Relaxed structures from a DFT study of interstitial H in amorphous In-Ga-Zn oxide (In:Ga:Zn = 2:1:3)

They can include metastable forms and reference structures, such as a clean host or a free molecule. Learned potentials proposed many of the starting structures, and made any amorphous part.

A periodic cell (Ga12HIn24O90Zn36, charge +1), relaxed in r2SCAN:
163
Lattice="12.759 0 0 0 12.759 0 0 0 12.759" pbc="T T T"
O 10.016 3.619 0.016
Zn 4.652 3.434 0.138
O 3.284 1.95 0.169
O 7.281 4.641 0.183
Zn 9.291 0.248 0.422
O 5.689 0.482 0.493
Zn 10.57 5.524 0.552
Ga 12.092 9.177 0.595
Zn 1.278 11.573 0.573
O 3.398 4.827 0.689
Zn 11.595 2.643 0.796
Ga 8.379 3.329 0.825
O 10.893 10.569 0.934
Zn 6.555 11.487 1.004
In 1.28 4.891 1.179
O 0.927 9.79 1.17
O 5.976 7.052 1.252
O 5.334 9.945 1.291
O 11.437 7.689 1.413
Zn 2.229 8.48 1.384
Zn 1.844 1.852 1.563
O 12.016 4.583 1.561
Zn 6.331 5.234 1.791
Zn 9.493 7.934 1.779
O 1.023 0.179 1.859
O 9.234 6.021 1.901
O 5.386 3.38 1.978
O 1.586 6.749 2.167
O 9.117 12.463 2.252
In 5.779 1.317 2.422
O 8.166 2.536 2.482
Zn 5.679 8.436 2.535
Zn 4.273 10.797 2.616
Ga 10.127 10.982 2.579
O 11.459 2.01 2.731
O 1.717 3.502 2.737
O 5.869 11.956 2.926
O 3.645 1.383 2.956
Zn 12.477 7.338 2.96
O 3.482 8.58 2.969
O 9.246 9.422 2.991
Zn 9.667 1.348 3.067
Zn 12.606 0.477 3.338
In 3.742 3.564 3.277
Ga 2.929 6.845 3.43
In 11.707 4.028 3.567
Ga 8.853 5.698 3.616
O 7.114 5.021 3.67
O 2.848 11.206 3.715
O 4.183 5.59 3.799
O 11.289 11.652 3.913
O 0.21 8.921 4.008
Ga 2.865 0.237 4.174
O 12.269 5.94 4.204
O 6.456 8.204 4.269
O 6.317 1.488 4.459
Zn 5.974 6.328 4.5
In 7.85 3.008 4.611
O 9.69 4.283 4.559
In 2.14 9.46 4.71
O 1.27 0.944 4.811
O 9.235 6.995 4.832
In 8.462 8.936 4.907
Ga 11.965 10.122 4.929
O 9.389 1.411 5.045
In 6.154 12.1 4.979
O 2.312 7.189 5.13
O 8.033 11.137 5.22
O 3.608 3.286 5.41
O 12.338 3.283 5.355
O 4.066 0.127 5.631
In 1.554 3.04 5.705
In 9.837 12.139 5.691
O 0.573 10.938 5.84
In 0.466 6.451 5.936
O 10.396 9.906 5.854
Zn 10.89 2.227 6.034
Zn 3.538 5.662 6.015
Zn 9.933 5.741 6.13
O 5.523 10.317 6.244
In 5.194 1.969 6.272
O 6.757 3.376 6.354
O 5.317 6.358 6.358
Zn 0.665 0.061 6.523
Zn 5.721 8.352 6.541
O 11.473 0.378 6.673
O 2.775 9.586 6.671
O 1.869 5.06 6.851
O 7.747 8.652 6.94
O 12.727 8.268 7.017
O 6.346 0.019 7.091
O 11.531 5.802 7.149
In 3.831 11.296 7.092
Zn 6.619 5.069 7.191
In 7.387 10.819 7.309
O 1.003 2.172 7.517
O 8.521 5.548 7.58
In 0.958 9.999 7.727
O 9.331 11.601 7.809
O 10.646 2.83 7.891
Zn 10.39 9.888 7.869
O 2.029 12.246 8.003
Ga 11.742 7.264 8.219
O 4.467 1.859 8.264
Zn 8.235 7.396 8.371
Zn 9.316 4.045 8.48
Ga 12.327 2.778 8.602
O 5.335 8.163 8.584
In 10.938 0.064 8.702
O 11.931 10.849 8.71
Zn 1.77 5.169 8.847
O 10.191 8.112 8.757
Zn 5.507 0.238 8.857
In 2.43 1.504 8.868
O 5.725 4.977 8.956
O 4.396 11.123 9.155
O 7.248 10.277 9.29
Ga 4.878 6.606 9.397
Zn 4.63 3.396 9.54
O 0.27 6.811 9.451
O 12.447 1.241 9.646
O 1.76 9.645 9.629
Ga 5.533 9.709 9.612
O 0.097 4.151 9.658
O 2.686 3.505 9.776
O 3.05 6.441 9.784
O 9.485 0.679 10.063
O 8.696 3.551 10.197
O 7.925 6.94 10.338
In 2.358 11.47 10.321
O 6.482 0.112 10.407
In 8.244 11.757 10.375
O 3.029 0.63 10.622
Zn 11.866 10.59 10.678
In 7.112 4.816 10.828
Zn 12.196 5.579 10.785
In 1.293 8.024 10.777
O 9.876 10.246 10.759
In 9.85 7.981 10.902
Ga 9.545 2.206 11.245
O 5.599 3.195 11.219
Zn 1.308 3.574 11.162
O 5.399 6.286 11.218
O 5.603 9.21 11.355
O 10.638 6.198 11.522
O 12.172 8.802 11.519
O 0.458 11.783 11.473
Zn 12.593 0.861 11.582
Zn 6.454 1.486 11.666
O 1.189 5.549 11.893
In 3.399 6.12 11.898
H 2.775 1.997 12.103
In 6.769 7.669 12.164
Zn 4.036 0.186 12.317
O 2.812 8.115 12.288
O 10.811 1.16 12.356
O 3.106 11.25 12.389
O 8.162 1.792 12.489
Zn 4.154 9.645 12.486
O 8.039 11.593 12.542
O 0.618 2.488 12.571
O 8.699 8.356 12.733
Zn 9.301 10.194 12.658

A periodic cell (Ga12HIn24O90Zn36, charge +1), relaxed in HSE06:
163
Lattice="12.759 0 0 0 12.759 0 0 0 12.759" pbc="T T T"
O 10.031 3.62 0.007
O 3.289 1.938 0.148
Zn 4.636 3.436 0.152
O 7.29 4.625 0.187
Zn 9.288 0.246 0.432
O 5.677 0.477 0.507
Zn 10.577 5.521 0.556
Ga 12.089 9.186 0.609
Zn 1.273 11.566 0.557
O 3.408 4.856 0.657
Zn 11.606 2.648 0.79
Ga 8.406 3.335 0.829
O 10.879 10.563 0.946
Zn 6.539 11.486 1.014
In 1.296 4.895 1.176
O 6.007 7.051 1.244
O 0.93 9.785 1.168
O 5.314 9.946 1.289
O 11.437 7.707 1.432
Zn 2.219 8.463 1.372
Zn 1.847 1.843 1.541
O 12.036 4.588 1.569
O 1.02 0.174 1.843
Zn 6.349 5.226 1.788
Zn 9.491 7.933 1.776
O 9.247 6.019 1.913
O 5.363 3.361 2
O 1.589 6.741 2.169
O 9.132 12.472 2.261
In 5.698 1.288 2.434
O 8.235 2.591 2.498
Zn 5.691 8.429 2.519
Zn 4.261 10.775 2.641
Ga 10.116 10.981 2.588
O 11.475 2.021 2.728
O 1.747 3.502 2.693
O 5.843 11.943 2.947
O 3.616 1.368 2.972
Zn 12.48 7.337 2.972
O 3.473 8.578 2.963
O 9.229 9.426 2.992
Zn 9.685 1.357 3.076
Zn 12.621 0.484 3.329
In 3.733 3.557 3.301
Ga 2.92 6.854 3.435
In 11.709 4.033 3.566
Ga 8.853 5.693 3.62
O 7.113 5.031 3.669
O 2.837 11.201 3.739
O 4.148 5.585 3.839
O 11.279 11.649 3.919
O 0.204 8.933 4.016
Ga 2.862 0.228 4.204
O 12.286 5.932 4.212
O 6.457 8.204 4.264
O 6.319 1.479 4.435
Zn 5.969 6.329 4.506
In 7.849 3.002 4.591
O 9.695 4.288 4.564
In 2.12 9.468 4.71
O 1.27 0.933 4.828
O 9.224 6.994 4.831
In 8.461 8.933 4.905
Ga 11.954 10.13 4.931
O 9.388 1.411 5.048
In 6.167 12.099 4.985
O 2.291 7.214 5.127
O 8.037 11.138 5.218
O 12.355 3.266 5.332
O 3.589 3.213 5.401
O 4.082 0.109 5.641
In 1.551 3.033 5.731
In 9.833 12.144 5.689
O 10.39 9.902 5.847
In 0.459 6.456 5.941
O 0.551 10.936 5.857
Zn 10.889 2.236 6.038
Zn 3.524 5.743 6.02
Zn 9.933 5.737 6.128
In 5.203 1.955 6.258
O 6.744 3.372 6.315
O 5.534 10.328 6.259
O 5.326 6.364 6.368
Zn 0.648 0.058 6.534
Zn 5.748 8.358 6.552
O 11.456 0.383 6.683
O 2.758 9.605 6.658
O 1.875 5.073 6.837
O 7.764 8.664 6.943
O 12.738 8.266 7.032
O 6.377 0.031 7.075
O 11.536 5.827 7.146
In 3.83 11.285 7.091
Zn 6.619 5.046 7.192
In 7.399 10.826 7.301
O 1.01 2.179 7.541
O 8.521 5.537 7.58
In 0.951 9.999 7.722
O 9.334 11.6 7.782
O 10.657 2.869 7.88
Zn 10.393 9.885 7.859
O 2.039 12.259 7.999
Ga 11.756 7.268 8.233
O 4.495 1.859 8.253
Zn 8.262 7.381 8.362
Zn 9.309 4.039 8.502
Ga 12.323 2.777 8.612
O 5.344 8.164 8.592
In 10.909 0.055 8.698
O 11.922 10.853 8.711
Zn 5.543 0.232 8.844
In 2.473 1.509 8.838
Zn 1.786 5.156 8.841
O 10.202 8.106 8.77
O 5.748 4.974 8.968
O 4.401 11.128 9.138
O 7.235 10.317 9.279
Ga 4.902 6.603 9.4
Zn 4.646 3.392 9.545
O 0.282 6.837 9.472
O 12.376 1.244 9.643
O 1.758 9.669 9.614
Ga 5.534 9.718 9.602
O 0.106 4.157 9.65
O 2.699 3.492 9.761
O 3.076 6.423 9.764
O 9.46 0.656 10.066
O 8.684 3.54 10.213
O 7.926 6.929 10.348
In 2.33 11.493 10.306
O 6.465 0.117 10.428
In 8.219 11.755 10.406
O 3.002 0.64 10.605
Zn 11.848 10.586 10.676
In 7.107 4.805 10.846
Zn 12.226 5.593 10.798
In 1.28 8.076 10.776
O 9.856 10.226 10.762
In 9.83 7.968 10.906
Ga 9.538 2.189 11.248
O 5.601 3.197 11.232
Zn 1.314 3.567 11.15
O 5.401 6.286 11.22
O 5.61 9.205 11.341
O 10.663 6.221 11.53
O 12.185 8.82 11.537
O 0.448 11.786 11.462
Zn 12.577 0.864 11.57
Zn 6.463 1.493 11.686
O 1.199 5.519 11.897
In 3.386 6.125 11.863
H 2.786 1.967 12.081
In 6.765 7.667 12.155
Zn 4.043 0.175 12.284
O 10.797 1.161 12.349
O 2.799 8.111 12.266
O 3.103 11.246 12.349
O 8.168 1.794 12.507
Zn 4.157 9.649 12.465
O 0.618 2.474 12.554
O 8.036 11.584 12.557
O 8.687 8.348 12.727
Zn 9.297 10.181 12.658

A periodic cell (Ga12HIn24O90Zn36, charge -1), relaxed in r2SCAN:
163
Lattice="12.759 0 0 0 12.759 0 0 0 12.759" pbc="T T T"
O 10.007 3.615 0.008
O 3.266 2.097 0.089
Zn 4.616 3.481 0.146
O 7.279 4.667 0.189
Zn 9.225 0.271 0.434
O 5.615 0.501 0.495
Zn 10.572 5.522 0.522
Zn 1.258 11.571 0.541
O 3.414 4.952 0.603
Ga 12.051 9.203 0.638
Zn 11.6 2.658 0.748
Ga 8.37 3.346 0.811
O 10.871 10.61 0.943
In 1.287 4.958 1.035
Zn 6.482 11.519 0.991
O 0.951 9.753 1.053
O 6.019 7.08 1.239
O 5.285 9.967 1.294
Zn 1.833 1.813 1.403
Zn 2.239 8.434 1.379
O 12.031 4.62 1.533
O 11.419 7.72 1.46
Zn 6.27 5.238 1.781
Zn 9.474 7.937 1.771
O 1.089 0.131 1.88
O 9.234 6.027 1.866
O 5.32 3.427 2.016
O 1.548 6.742 2.212
O 9.091 12.49 2.266
In 5.705 1.355 2.417
O 1.718 3.462 2.443
O 8.177 2.552 2.46
Zn 5.609 8.425 2.526
Zn 4.238 10.793 2.64
Ga 10.092 11.004 2.581
O 11.474 2.021 2.676
O 5.821 11.976 2.92
O 3.637 1.4 3.024
Zn 12.461 7.329 3.007
O 3.481 8.546 2.968
O 9.202 9.439 2.959
Zn 9.692 1.378 3.05
Zn 12.651 0.548 3.317
In 3.613 3.576 3.303
In 11.758 4.056 3.54
Ga 2.89 6.816 3.475
O 7.106 5.026 3.648
Ga 8.844 5.691 3.576
O 4.192 5.596 3.793
O 2.853 11.189 3.789
O 0.211 8.993 3.919
O 11.272 11.662 3.902
Ga 2.855 0.238 4.205
O 12.095 6.003 4.298
O 6.423 8.212 4.265
O 6.346 1.483 4.433
O 9.691 4.283 4.5
H 1.704 4.631 4.541
Zn 5.965 6.328 4.486
In 7.866 3.017 4.575
In 2.118 9.431 4.745
O 1.263 0.961 4.808
O 9.195 6.988 4.802
In 8.441 8.925 4.877
Ga 11.961 10.13 4.905
O 9.371 1.4 5.02
In 6.15 12.103 4.96
O 2.293 7.242 5.151
O 8.02 11.116 5.174
O 12.252 3.221 5.318
O 3.719 3.301 5.482
In 9.823 12.129 5.643
O 4.082 0.128 5.654
In 1.52 3.191 5.7
O 10.385 9.879 5.811
O 0.554 10.91 5.868
Zn 3.595 5.482 6.021
Zn 10.038 5.75 6.034
In 0.536 6.341 5.96
Zn 10.847 2.214 6.052
In 5.255 1.99 6.239
O 5.514 10.31 6.238
O 6.853 3.361 6.361
O 5.343 6.327 6.36
Zn 0.635 0.064 6.492
Zn 5.719 8.334 6.53
O 11.446 0.355 6.637
O 2.759 9.569 6.713
O 7.753 8.641 6.926
O 1.946 5.101 7.021
O 12.719 8.222 6.973
O 6.421 0.014 7.053
In 3.815 11.279 7.079
Zn 6.702 5.075 7.155
O 11.555 5.742 7.169
In 7.398 10.795 7.273
O 0.993 2.184 7.46
O 8.593 5.565 7.533
O 9.332 11.578 7.748
In 0.932 9.927 7.752
Zn 10.403 9.868 7.823
O 10.664 2.796 7.923
O 2.029 12.247 7.956
O 4.572 1.83 8.243
Ga 11.767 7.224 8.215
Zn 8.298 7.384 8.348
Zn 9.379 4.079 8.46
Ga 12.362 2.779 8.641
O 5.339 8.18 8.57
In 10.877 0.071 8.657
In 2.518 1.497 8.669
O 10.215 8.111 8.741
O 11.91 10.841 8.688
Zn 5.595 0.204 8.804
O 5.816 4.972 8.93
Zn 1.811 5.072 8.988
O 4.361 11.141 9.153
Ga 4.926 6.584 9.341
O 7.205 10.329 9.259
Zn 4.721 3.392 9.507
O 0.233 6.861 9.498
O 12.387 1.186 9.595
Ga 5.508 9.724 9.603
O 2.797 3.413 9.744
O 0.195 4.114 9.669
O 3.131 6.376 9.74
O 1.674 9.632 9.699
O 9.41 0.685 10.014
O 8.718 3.576 10.174
O 7.983 6.951 10.323
In 2.28 11.498 10.293
O 6.436 0.122 10.428
In 8.198 11.763 10.399
O 2.78 0.723 10.565
O 9.819 10.291 10.734
Zn 11.8 10.617 10.656
In 7.144 4.838 10.829
Zn 12.314 5.462 10.814
In 9.923 7.947 10.902
In 1.155 8.036 10.935
Ga 9.505 2.196 11.212
O 5.629 3.239 11.22
O 5.459 6.335 11.176
Zn 2.082 2.627 11.356
O 5.643 9.28 11.358
Zn 12.507 0.849 11.522
O 10.714 6.15 11.491
O 0.394 11.771 11.473
O 12.015 8.845 11.553
Zn 6.384 1.501 11.689
In 3.424 6.241 11.831
O 1.16 6.024 11.954
In 6.792 7.706 12.141
Zn 3.876 0.363 12.326
O 10.736 1.142 12.323
O 2.879 8.233 12.278
O 3.097 11.353 12.328
Zn 4.153 9.748 12.449
O 8.119 1.811 12.468
O 0.548 2.407 12.509
Zn 9.296 10.208 12.637
O 7.999 11.589 12.566
O 8.733 8.36 12.706

A periodic cell (Ga12HIn24O90Zn36, charge -1), relaxed in HSE06:
163
Lattice="12.759 0 0 0 12.759 0 0 0 12.759" pbc="T T T"
O 3.274 2.074 0.076
Zn 4.596 3.48 0.161
O 7.289 4.646 0.191
Zn 9.223 0.267 0.439
O 5.612 0.506 0.516
O 3.404 4.966 0.548
Zn 10.582 5.52 0.525
Zn 1.251 11.564 0.535
Zn 11.614 2.665 0.74
Ga 12.037 9.212 0.66
Ga 8.4 3.35 0.814
In 1.299 4.993 1.037
O 0.948 9.742 1.036
O 10.849 10.605 0.963
Zn 6.473 11.525 1.008
O 6.059 7.073 1.224
O 5.286 9.97 1.289
Zn 1.824 1.821 1.375
Zn 2.243 8.427 1.361
O 12.051 4.624 1.537
O 11.417 7.733 1.484
Zn 6.297 5.227 1.78
Zn 9.469 7.935 1.769
O 1.09 0.135 1.866
O 9.245 6.022 1.877
O 5.292 3.419 2.039
O 1.565 6.753 2.216
O 9.091 12.5 2.272
In 5.626 1.337 2.435
O 1.747 3.478 2.394
O 8.247 2.605 2.476
Zn 5.632 8.413 2.503
Ga 10.065 11.003 2.594
O 11.487 2.032 2.67
Zn 4.227 10.739 2.671
O 3.504 8.552 2.938
O 5.776 11.966 2.945
Zn 12.475 7.339 3.021
O 9.176 9.44 2.964
O 3.605 1.406 3.059
Zn 9.71 1.381 3.059
Zn 12.671 0.571 3.309
In 3.591 3.582 3.325
In 11.758 4.063 3.538
Ga 2.895 6.853 3.489
Ga 8.849 5.688 3.582
O 7.111 5.034 3.65
O 4.162 5.604 3.835
O 2.836 11.177 3.811
O 0.179 9.027 3.915
O 11.236 11.663 3.918
Ga 2.853 0.221 4.23
O 12.149 5.987 4.297
O 6.429 8.208 4.26
O 6.348 1.475 4.413
O 9.697 4.292 4.512
H 1.756 4.557 4.503
Zn 5.965 6.328 4.495
In 7.867 3.011 4.558
O 1.265 0.947 4.822
O 9.2 6.991 4.799
In 2.062 9.459 4.767
In 8.439 8.919 4.88
Ga 11.929 10.144 4.914
O 9.368 1.402 5.024
In 6.153 12.098 4.965
O 2.241 7.306 5.124
O 8.016 11.118 5.176
O 12.261 3.196 5.289
O 3.736 3.279 5.497
In 9.807 12.14 5.649
O 4.09 0.112 5.664
In 1.513 3.181 5.703
O 10.364 9.876 5.818
O 0.522 10.906 5.884
Zn 3.632 5.403 6.003
Zn 10.031 5.747 6.042
In 0.541 6.371 5.971
Zn 10.844 2.222 6.055
In 5.275 1.971 6.234
O 5.517 10.312 6.25
O 6.858 3.346 6.335
O 5.356 6.305 6.37
Zn 0.619 0.06 6.5
Zn 5.734 8.327 6.54
O 11.428 0.359 6.648
O 2.732 9.594 6.717
O 7.759 8.647 6.928
O 6.431 0.016 7.041
O 1.951 5.109 6.98
O 12.721 8.241 6.988
In 3.815 11.269 7.082
Zn 6.714 5.046 7.162
O 11.565 5.782 7.157
In 7.4 10.796 7.264
O 1.01 2.192 7.467
O 8.599 5.557 7.543
O 9.324 11.588 7.732
In 0.921 9.937 7.764
Zn 10.396 9.877 7.827
O 10.678 2.831 7.913
O 2.033 12.252 7.95
O 4.587 1.82 8.231
Ga 11.771 7.243 8.223
Zn 8.315 7.376 8.352
Zn 9.374 4.073 8.488
In 2.544 1.486 8.646
Ga 12.369 2.783 8.637
O 5.35 8.17 8.575
In 10.858 0.072 8.655
O 11.897 10.855 8.694
Zn 5.611 0.193 8.802
O 10.216 8.115 8.758
O 5.838 4.955 8.942
Zn 1.838 5.043 8.956
O 4.365 11.134 9.14
O 7.191 10.366 9.247
Ga 4.95 6.568 9.336
Zn 4.732 3.373 9.514
O 0.227 6.908 9.514
O 12.35 1.196 9.586
O 0.199 4.14 9.632
Ga 5.513 9.722 9.591
O 2.804 3.384 9.722
O 3.16 6.334 9.71
O 1.649 9.65 9.709
O 9.402 0.674 10.017
O 8.704 3.566 10.191
O 7.987 6.939 10.337
In 2.261 11.504 10.296
O 6.439 0.135 10.436
In 8.185 11.766 10.415
O 2.779 0.712 10.538
O 9.8 10.293 10.733
Zn 11.785 10.617 10.659
In 7.133 4.824 10.847
Zn 12.339 5.482 10.803
In 9.919 7.934 10.912
In 1.126 8.068 10.96
Ga 9.5 2.186 11.219
O 5.626 3.235 11.234
O 5.46 6.334 11.172
Zn 2.095 2.598 11.342
O 5.652 9.268 11.341
Zn 12.489 0.85 11.508
O 10.732 6.158 11.495
O 0.385 11.777 11.469
O 11.996 8.857 11.576
Zn 6.398 1.504 11.709
In 3.412 6.254 11.791
O 1.16 6.056 11.959
In 6.796 7.7 12.125
Zn 3.886 0.346 12.31
O 10.727 1.142 12.318
O 2.878 8.237 12.254
O 3.096 11.345 12.305
Zn 4.168 9.748 12.435
O 8.128 1.814 12.486
O 0.549 2.396 12.482
Zn 9.289 10.202 12.632
O 7.994 11.587 12.574
O 8.731 8.354 12.697
O 10.023 3.614 12.755

A periodic cell (Ga12HIn24O90Zn36, charge +1), relaxed in r2SCAN:
163
Lattice="12.759 0 0 0 12.759 0 0 0 12.759" pbc="T T T"
O 3.285 2.092 0.144
Zn 4.653 3.483 0.132
O 7.29 4.665 0.174
Zn 1.333 11.457 0.436
Zn 9.231 0.266 0.452
O 5.627 0.469 0.462
Zn 10.592 5.55 0.496
O 3.39 4.904 0.615
Ga 12.061 9.205 0.648
Zn 11.596 2.699 0.723
Ga 8.409 3.37 0.797
O 10.89 10.618 0.956
Zn 6.477 11.481 0.964
In 1.292 4.975 1.078
H 0.017 0.485 1.225
O 0.944 9.759 1.161
O 6.032 7.072 1.25
O 5.301 9.933 1.292
O 11.432 7.704 1.447
Zn 2.27 8.443 1.352
Zn 1.911 1.911 1.52
O 12.039 4.595 1.498
O 0.791 0.175 1.724
Zn 6.353 5.247 1.785
Zn 9.484 7.923 1.778
O 9.26 6.002 1.863
O 5.368 3.392 2.007
O 1.595 6.77 2.194
O 9.109 12.493 2.291
In 5.607 1.288 2.381
O 8.309 2.641 2.469
Zn 5.709 8.442 2.531
Zn 4.205 10.742 2.624
Ga 10.101 10.999 2.594
O 11.533 1.99 2.69
O 1.695 3.566 2.678
O 3.496 1.351 2.911
O 5.766 11.944 2.914
Zn 9.719 1.387 3.042
Zn 12.49 7.338 2.978
O 3.473 8.607 3.002
O 9.229 9.428 2.97
In 3.702 3.606 3.264
Zn 12.561 0.519 3.543
In 11.772 4.031 3.514
Ga 2.924 6.867 3.461
Ga 8.89 5.678 3.582
O 7.135 5.04 3.654
O 2.743 11.231 3.661
O 4.173 5.608 3.833
O 11.292 11.658 3.927
O 0.198 8.948 3.984
Ga 2.872 0.223 4.231
O 12.305 5.925 4.206
O 6.459 8.2 4.276
O 6.307 1.484 4.369
In 7.858 3.013 4.543
O 9.737 4.282 4.537
Zn 5.978 6.319 4.5
In 2.109 9.477 4.718
O 1.253 0.899 4.826
O 9.272 6.989 4.787
In 8.479 8.914 4.891
In 6.175 12.089 4.935
O 9.398 1.431 5.018
Ga 11.953 10.107 4.95
O 2.293 7.207 5.16
O 8.038 11.123 5.171
O 3.598 3.154 5.348
O 12.358 3.244 5.299
O 4.088 0.091 5.635
In 1.561 3.068 5.725
In 9.82 12.156 5.656
O 10.374 9.891 5.836
O 0.561 10.91 5.877
Zn 10.883 2.259 6.035
In 0.464 6.411 5.968
Zn 9.957 5.728 6.092
Zn 3.524 5.807 6.097
In 5.234 1.965 6.206
O 5.535 10.317 6.235
O 6.771 3.386 6.282
O 5.338 6.37 6.373
Zn 5.756 8.355 6.538
Zn 0.637 0.031 6.569
O 11.458 0.385 6.631
O 2.768 9.562 6.678
O 1.909 5.029 6.854
O 7.771 8.643 6.929
O 6.425 0.04 7.016
O 12.686 8.246 6.988
In 3.843 11.254 7.099
Zn 6.672 5.058 7.163
O 11.527 5.774 7.154
In 7.414 10.807 7.268
O 0.998 2.128 7.491
O 8.556 5.553 7.556
In 0.947 9.919 7.756
Zn 10.398 9.881 7.848
O 9.336 11.604 7.755
O 10.679 2.831 7.892
O 2.059 12.228 7.984
O 4.567 1.845 8.214
Ga 11.739 7.235 8.236
Zn 8.276 7.391 8.371
Zn 9.369 4.068 8.48
Ga 12.361 2.78 8.637
O 5.352 8.181 8.58
In 10.881 0.077 8.657
In 2.536 1.484 8.707
O 11.923 10.855 8.687
Zn 5.649 0.247 8.78
O 10.196 8.121 8.757
Zn 1.817 5.04 8.937
O 5.814 4.971 8.935
O 7.23 10.333 9.25
O 4.382 11.135 9.166
Ga 4.931 6.588 9.352
Zn 4.722 3.395 9.504
O 0.254 6.854 9.466
O 12.379 1.202 9.605
O 0.209 4.126 9.635
Ga 5.541 9.724 9.61
O 3.127 6.333 9.694
O 1.699 9.619 9.689
O 2.795 3.398 9.762
O 9.451 0.678 10.055
O 8.698 3.547 10.17
O 7.971 6.94 10.338
In 2.335 11.481 10.264
O 6.466 0.132 10.408
In 8.219 11.757 10.408
O 2.804 0.713 10.599
O 9.839 10.281 10.748
Zn 11.819 10.616 10.651
In 7.147 4.835 10.818
Zn 12.332 5.466 10.795
In 1.165 8.021 10.915
In 9.916 7.96 10.912
Ga 9.524 2.198 11.229
O 5.635 3.226 11.214
O 5.43 6.329 11.189
Zn 2.108 2.62 11.401
O 5.688 9.288 11.364
Zn 12.516 0.856 11.498
O 10.737 6.169 11.467
O 0.426 11.78 11.457
O 12.061 8.86 11.567
Zn 6.426 1.5 11.68
In 3.397 6.196 11.817
O 1.169 6.008 11.956
In 6.797 7.688 12.147
Zn 3.9 0.367 12.299
O 2.887 8.216 12.262
O 3.13 11.331 12.334
O 10.78 1.132 12.378
Zn 4.185 9.71 12.438
O 8.143 1.81 12.493
O 0.601 2.363 12.6
O 8.014 11.587 12.574
O 10.027 3.628 12.696
O 8.74 8.355 12.72
Zn 9.309 10.204 12.655

A periodic cell (Ga12HIn24O90Zn36, charge +1), relaxed in HSE06:
163
Lattice="12.759 0 0 0 12.759 0 0 0 12.759" pbc="T T T"
O 3.29 2.069 0.134
Zn 4.638 3.478 0.142
O 7.297 4.641 0.175
Zn 1.326 11.456 0.418
Zn 9.233 0.256 0.453
O 5.622 0.473 0.479
Zn 10.591 5.537 0.501
O 3.373 4.907 0.558
Zn 11.608 2.698 0.719
Ga 12.051 9.214 0.663
Ga 8.425 3.36 0.799
O 10.871 10.613 0.968
Zn 6.471 11.49 0.977
In 1.302 4.999 1.078
H 0.036 0.502 1.218
O 6.063 7.072 1.232
O 0.939 9.763 1.153
Zn 2.26 8.443 1.349
O 5.295 9.94 1.294
Zn 1.919 1.919 1.511
O 12.059 4.597 1.504
O 11.432 7.725 1.474
O 0.799 0.18 1.717
Zn 6.38 5.247 1.78
Zn 9.482 7.926 1.773
O 9.266 6.004 1.874
O 5.344 3.383 2.022
O 1.604 6.774 2.2
O 9.12 12.501 2.293
In 5.558 1.276 2.393
O 8.342 2.671 2.481
Zn 5.745 8.441 2.506
O 1.727 3.58 2.642
Ga 10.087 10.999 2.603
O 11.54 1.997 2.687
Zn 4.21 10.719 2.66
O 3.481 1.345 2.929
O 5.751 11.943 2.937
Zn 12.496 7.343 2.994
O 3.463 8.617 3.002
O 9.211 9.433 2.974
Zn 9.726 1.393 3.052
In 3.698 3.608 3.283
Zn 12.571 0.524 3.535
In 11.773 4.036 3.512
Ga 2.921 6.886 3.469
Ga 8.89 5.675 3.586
O 7.135 5.047 3.653
O 2.745 11.226 3.695
O 4.149 5.612 3.854
O 11.279 11.659 3.933
O 0.195 8.963 3.996
O 12.329 5.915 4.211
Ga 2.872 0.219 4.252
O 6.469 8.199 4.262
O 6.301 1.483 4.358
In 7.854 3.008 4.532
O 9.741 4.286 4.535
Zn 5.975 6.324 4.502
In 2.091 9.487 4.726
O 1.253 0.887 4.837
O 9.261 6.989 4.787
In 8.478 8.913 4.891
In 6.184 12.095 4.943
O 9.394 1.432 5.022
Ga 11.944 10.117 4.955
O 2.282 7.227 5.161
O 8.04 11.129 5.173
O 3.58 3.122 5.344
O 12.375 3.222 5.271
O 4.097 0.085 5.646
In 1.557 3.066 5.747
In 9.815 12.162 5.659
O 10.368 9.888 5.831
O 0.541 10.906 5.896
Zn 10.885 2.264 6.037
In 0.464 6.417 5.971
Zn 9.953 5.728 6.092
Zn 3.519 5.839 6.084
In 5.236 1.958 6.195
O 5.541 10.324 6.245
O 6.758 3.382 6.252
O 5.345 6.369 6.376
Zn 0.627 0.028 6.574
O 11.444 0.387 6.641
Zn 5.774 8.356 6.553
O 2.753 9.582 6.674
O 1.909 5.033 6.834
O 7.783 8.653 6.93
O 6.441 0.044 7.005
O 12.699 8.245 6.997
O 11.533 5.802 7.143
In 3.844 11.248 7.098
Zn 6.671 5.038 7.165
In 7.419 10.811 7.26
O 1.01 2.134 7.508
O 8.556 5.542 7.557
O 9.336 11.605 7.736
In 0.943 9.915 7.758
Zn 10.395 9.88 7.841
O 10.693 2.868 7.88
O 2.069 12.233 7.981
O 4.578 1.843 8.2
Ga 11.748 7.242 8.241
Zn 8.296 7.378 8.367
Zn 9.363 4.062 8.501
Ga 12.361 2.782 8.641
O 5.363 8.173 8.589
In 10.865 0.067 8.654
In 2.56 1.475 8.691
O 11.914 10.858 8.685
Zn 5.674 0.254 8.771
O 10.202 8.116 8.768
Zn 1.837 5.013 8.925
O 5.831 4.962 8.946
O 7.214 10.368 9.238
O 4.376 11.123 9.153
Ga 4.95 6.578 9.356
Zn 4.729 3.386 9.51
O 0.247 6.887 9.484
O 12.333 1.208 9.598
O 0.207 4.143 9.615
Ga 5.542 9.725 9.601
O 2.799 3.372 9.75
O 3.15 6.303 9.678
O 1.677 9.63 9.692
O 9.437 0.661 10.051
O 8.693 3.539 10.187
O 7.972 6.924 10.348
In 2.325 11.481 10.254
O 6.464 0.138 10.412
In 8.205 11.755 10.422
O 2.8 0.701 10.577
Zn 11.809 10.607 10.646
O 9.822 10.271 10.743
In 7.141 4.821 10.832
Zn 12.35 5.483 10.794
In 9.91 7.946 10.917
In 1.143 8.046 10.933
Ga 9.518 2.18 11.231
O 5.635 3.221 11.223
O 5.429 6.326 11.19
Zn 2.117 2.591 11.394
O 5.69 9.275 11.35
O 0.421 11.78 11.444
Zn 12.502 0.852 11.485
O 10.748 6.177 11.477
O 12.053 8.869 11.586
Zn 6.435 1.499 11.693
In 3.386 6.213 11.79
O 1.168 6.037 11.964
In 6.801 7.684 12.127
Zn 3.905 0.349 12.285
O 2.879 8.22 12.253
O 3.125 11.323 12.309
O 10.769 1.132 12.365
Zn 4.193 9.709 12.431
O 8.15 1.805 12.503
O 0.599 2.343 12.585
Zn 9.305 10.195 12.645
O 8.011 11.581 12.577
O 10.036 3.621 12.702
O 8.736 8.348 12.709
